Relaxed point defects in ZrSnO4 (Cmmm)

Each is one defect in a periodic cell, named by the atoms that it adds and removes. Nearby atoms may have rearranged, and its site needn't be the most stable one. Unless it was free, the lattice is the bulk crystal's, which may come from another functional.

One interstitial Na atom (NaO96Sn24Zr24, charge +1), relaxed in r2SCAN:
145
Lattice="-13.5979 0 0 -6.7989 -6.8659 9.654 -6.7989 6.8659 9.654" pbc="T T T"
Zr -13.562 0.005 0.015
O -12.246 0.002 1.628
Sn -10.176 0.01 1.606
O -8.112 0.003 1.586
O -5.45 -0.016 1.619
Sn -3.384 -0.006 1.617
O -1.326 0.007 1.605
O -13.606 -2.105 3.203
O -6.803 -2.107 3.224
O -10.191 -1.327 3.203
O -3.396 -1.325 3.224
Zr -13.593 -0.001 3.219
Zr -6.8 -0.001 3.221
O -10.221 1.328 3.231
O -3.415 1.322 3.213
O -13.558 2.11 3.211
O -6.765 2.104 3.215
O -15.653 -3.425 4.819
Sn -13.592 -3.402 4.814
O -11.536 -3.426 4.835
O -4.733 -3.439 4.838
O -14.931 0.008 4.821
O -12.261 -0.005 4.835
Sn -10.205 -0.03 4.813
O -8.144 -0.007 4.819
O -5.466 0.008 4.838
Sn -3.401 0.006 4.828
O -15.678 3.377 4.775
Sn -13.632 3.396 4.82
O -4.718 3.437 4.859
O -11.511 3.504 4.945
Zr -16.987 -3.427 6.437
Zr -10.187 -3.426 6.437
O -13.6 -2.103 6.437
O -6.808 -2.11 6.437
O -16.989 -1.322 6.437
O -10.197 -1.329 6.437
Zr -13.61 -0.006 6.437
Zr -6.81 -0.005 6.437
O -16.984 1.328 6.437
O -10.15 1.29 6.437
O -13.606 2.103 6.437
O -6.875 2.121 6.436
Zr -9.92 3.303 6.435
Zr -16.93 3.44 6.437
O -11.512 3.503 7.93
O -18.331 -3.44 8.036
O -11.536 -3.428 8.039
Sn -6.798 -3.438 8.045
O -19.064 0.008 8.036
Sn -16.999 0.006 8.045
O -12.261 -0.004 8.04
O -18.316 3.437 8.014
O -15.653 -3.425 8.054
Sn -13.592 -3.403 8.06
O -8.866 -3.44 8.052
O -14.931 0.008 8.052
Sn -10.205 -0.028 8.06
O -8.144 -0.007 8.054
O -15.679 3.376 8.098
Sn -13.633 3.394 8.054
O -8.825 3.404 8.131
Sn -6.757 3.435 8.058
O -13.577 -4.761 9.643
O -6.804 -2.107 9.649
O -16.994 -1.325 9.65
O -10.22 1.329 9.643
O -13.577 4.746 9.641
O -10.22 5.554 9.641
Zr -13.527 6.858 9.65
O -17.03 -5.536 9.659
O -10.237 -5.54 9.663
O -20.382 -4.753 9.661
Zr -16.996 -3.431 9.652
Zr -10.204 -3.43 9.655
O -13.607 -2.105 9.671
O -10.191 -1.327 9.67
Zr -13.594 -0.002 9.655
Zr -6.801 -0.001 9.651
O -17.013 1.322 9.661
O -20.364 2.105 9.659
O -13.56 2.109 9.663
Zr -17.035 3.429 9.669
Zr -10.27 3.442 9.65
O -20.37 4.76 9.66
O -17.025 5.54 9.659
O -11.551 -3.434 11.245
O -12.246 0.002 11.245
O -8.886 3.431 11.24
Sn -20.413 -3.425 11.256
O -18.348 -3.416 11.253
O -15.685 -3.435 11.288
Sn -13.621 -3.442 11.268
O -8.873 -3.438 11.269
O -19.048 -0.016 11.253
Sn -16.982 -0.006 11.256
O -14.925 0.006 11.269
Sn -10.176 0.01 11.267
O -8.112 0.003 11.288
Sn -20.42 3.424 11.26
O -18.35 3.432 11.282
O -15.672 3.427 11.259
Sn -13.614 3.44 11.272
O -11.549 3.451 11.273
Zr -17.07 -3.425 12.875
Zr -10.236 -3.437 12.859
O -20.374 -2.119 12.886
O -13.57 -2.106 12.868
O -17.022 -1.313 12.886
O -10.227 -1.326 12.868
Zr -20.325 -0.006 12.875
Zr -13.561 0.005 12.859
O -17.039 1.325 12.866
O -10.233 1.33 12.868
O -20.375 2.106 12.885
O -13.583 2.112 12.867
Zr -17.003 3.435 12.873
Zr -10.198 3.435 12.875
O -15.623 -3.462 14.395
O -21.771 0.031 14.395
O -14.918 0.057 14.429
Sn -13.555 -3.43 14.469
Sn -16.964 0.037 14.474
O -12.28 -0.003 14.513
Sn -10.242 -0.001 14.47
O -15.665 3.426 14.475
Sn -13.597 3.428 14.482
O -19.086 -0.071 14.599
O -20.694 -2.12 16.09
O -13.643 -2.118 16.091
Na -18.698 -1.717 16.099
O -23.751 -1.314 16.091
O -16.701 -1.312 16.09
Zr -13.667 -0.006 16.09
Zr -20.675 0.131 16.089
O -23.721 1.313 16.091
O -16.99 1.33 16.091
O -20.446 2.144 16.091
O -13.612 2.106 16.091
O -19.084 -0.07 17.584
O -25.878 -0.003 17.668
Sn -23.839 -0.001 17.712
Sn -16.963 0.04 17.709
O -21.771 0.03 17.785
O -14.917 0.058 17.752
